Relaxed structures: Al0.375Ga0.625As/ZnSe on GaAs(110)

Each layer is strained to the substrate's lattice, and an alloy is one quasirandom cell.

A superlattice of the two layers (Al12As32Ga20Se32Zn32), relaxed in r2SCAN:
128
Lattice="7.9917 0 0 0 11.302 0 0 0 31.9776" pbc="T T T"
Al 7.988 0.032 1.045
As 1.997 4.289 1
As 5.992 4.287 1.001
Al 3.994 5.67 1.041
Al 7.99 5.672 1.036
As 1.985 9.931 1.005
As 6.003 9.929 1.001
Ga 3.996 11.291 1.087
As 0.001 1.494 3.001
As 3.992 1.496 3.01
Al 1.996 2.915 3.009
Ga 5.993 2.91 3.016
As 3.996 7.143 2.997
As 7.99 7.137 2.996
Ga 1.996 8.559 3.022
Ga 5.994 8.559 3.019
Ga 3.999 0.076 5.011
Ga 7.989 0.078 5.005
As 1.997 4.314 5.016
As 5.996 4.316 5.019
Al 0.003 5.733 5.001
Ga 3.997 5.731 5.001
As 1.998 9.967 5.021
As 5.994 9.965 5.019
As 0.003 1.489 7.007
As 3.992 1.488 7.01
Al 1.998 2.906 7.013
Ga 5.991 2.897 7.015
As 3.996 7.138 7.006
As 7.99 7.138 7.003
Ga 1.999 8.554 7.016
Ga 5.992 8.554 7.016
Ga 3.999 0.07 9.007
Al 7.988 0.077 9.004
As 1.997 4.314 9.016
As 5.995 4.316 9.014
Al 0.001 5.729 9.002
Al 3.995 5.723 9.002
As 1.996 9.967 9.015
As 5.996 9.965 9.015
As 0.004 1.487 11.002
As 3.992 1.486 11.003
Al 1.998 2.905 11.017
Ga 5.992 2.895 11.013
As 3.998 7.137 10.999
As 7.99 7.137 11.001
Ga 2 8.553 11.013
Ga 5.992 8.555 11.015
Ga 0.001 0.089 13.01
Ga 3.996 0.088 13.01
As 1.998 4.316 13.019
As 5.997 4.321 13.008
Al 0.005 5.735 13.001
Ga 3.996 5.734 13.003
As 1.999 9.974 13.008
As 5.994 9.978 13.009
Ga 5.993 2.813 14.929
Ga 1.999 8.48 14.934
Ga 5.995 8.482 14.932
As 0.013 1.456 15.023
As 3.986 1.454 15.024
Al 2.001 2.859 14.977
As 0 7.1 15.015
As 3.998 7.099 15.019
Zn 4.013 5.655 16.942
Zn 7.978 5.659 16.942
Zn 4.004 11.299 16.939
Zn 7.99 11.299 16.937
Se 1.999 4.198 17.014
Se 5.996 4.186 17.006
Se 2.001 9.846 17.007
Se 5.996 9.841 17.009
Se 0 1.33 19.005
Se 4 1.331 19.006
Zn 2 2.731 19.003
Zn 5.997 2.741 18.996
Se 0.002 6.984 19.008
Se 3.998 6.984 19.007
Zn 2 8.394 18.991
Zn 5.997 8.393 18.995
Se 2 4.161 20.989
Se 5.996 4.162 20.99
Zn 0.001 5.574 20.999
Zn 3.998 5.574 20.999
Se 2 9.812 20.989
Se 5.996 9.812 20.99
Zn 0.002 11.225 20.999
Zn 3.998 11.225 20.999
Se 0.001 1.335 22.997
Se 3.996 1.335 22.997
Zn 1.999 2.749 22.987
Zn 5.994 2.749 22.987
Se 0.001 6.987 22.997
Se 3.996 6.987 22.997
Zn 1.999 8.401 22.986
Zn 5.994 8.4 22.987
Se 1.997 4.16 24.986
Se 5.993 4.16 24.987
Zn -0.001 5.574 24.993
Zn 3.995 5.574 24.992
Se 1.997 9.811 24.986
Se 5.993 9.811 24.986
Zn -0.001 11.225 24.994
Zn 3.995 11.225 24.993
Se 3.994 1.333 26.995
Se 7.99 1.333 26.997
Zn 1.997 2.747 26.981
Zn 5.991 2.747 26.983
Se 3.994 6.985 26.994
Se 7.99 6.985 26.995
Zn 1.996 8.399 26.983
Zn 5.992 8.399 26.982
Se 1.996 4.151 28.981
Se 5.992 4.15 28.983
Zn 3.993 5.556 28.979
Zn 7.989 5.557 28.981
Se 1.997 9.804 28.982
Se 5.99 9.805 28.98
Zn 3.993 11.219 28.992
Zn 7.99 11.21 28.986
Se 3.994 1.358 30.985
Se 7.99 1.368 30.981
Se 3.994 7.012 30.977
Se 7.988 7.016 30.977
Zn 2.01 2.832 31.059
Zn 5.978 2.831 31.063
Zn 2 8.489 31.059
Zn 5.986 8.488 31.054
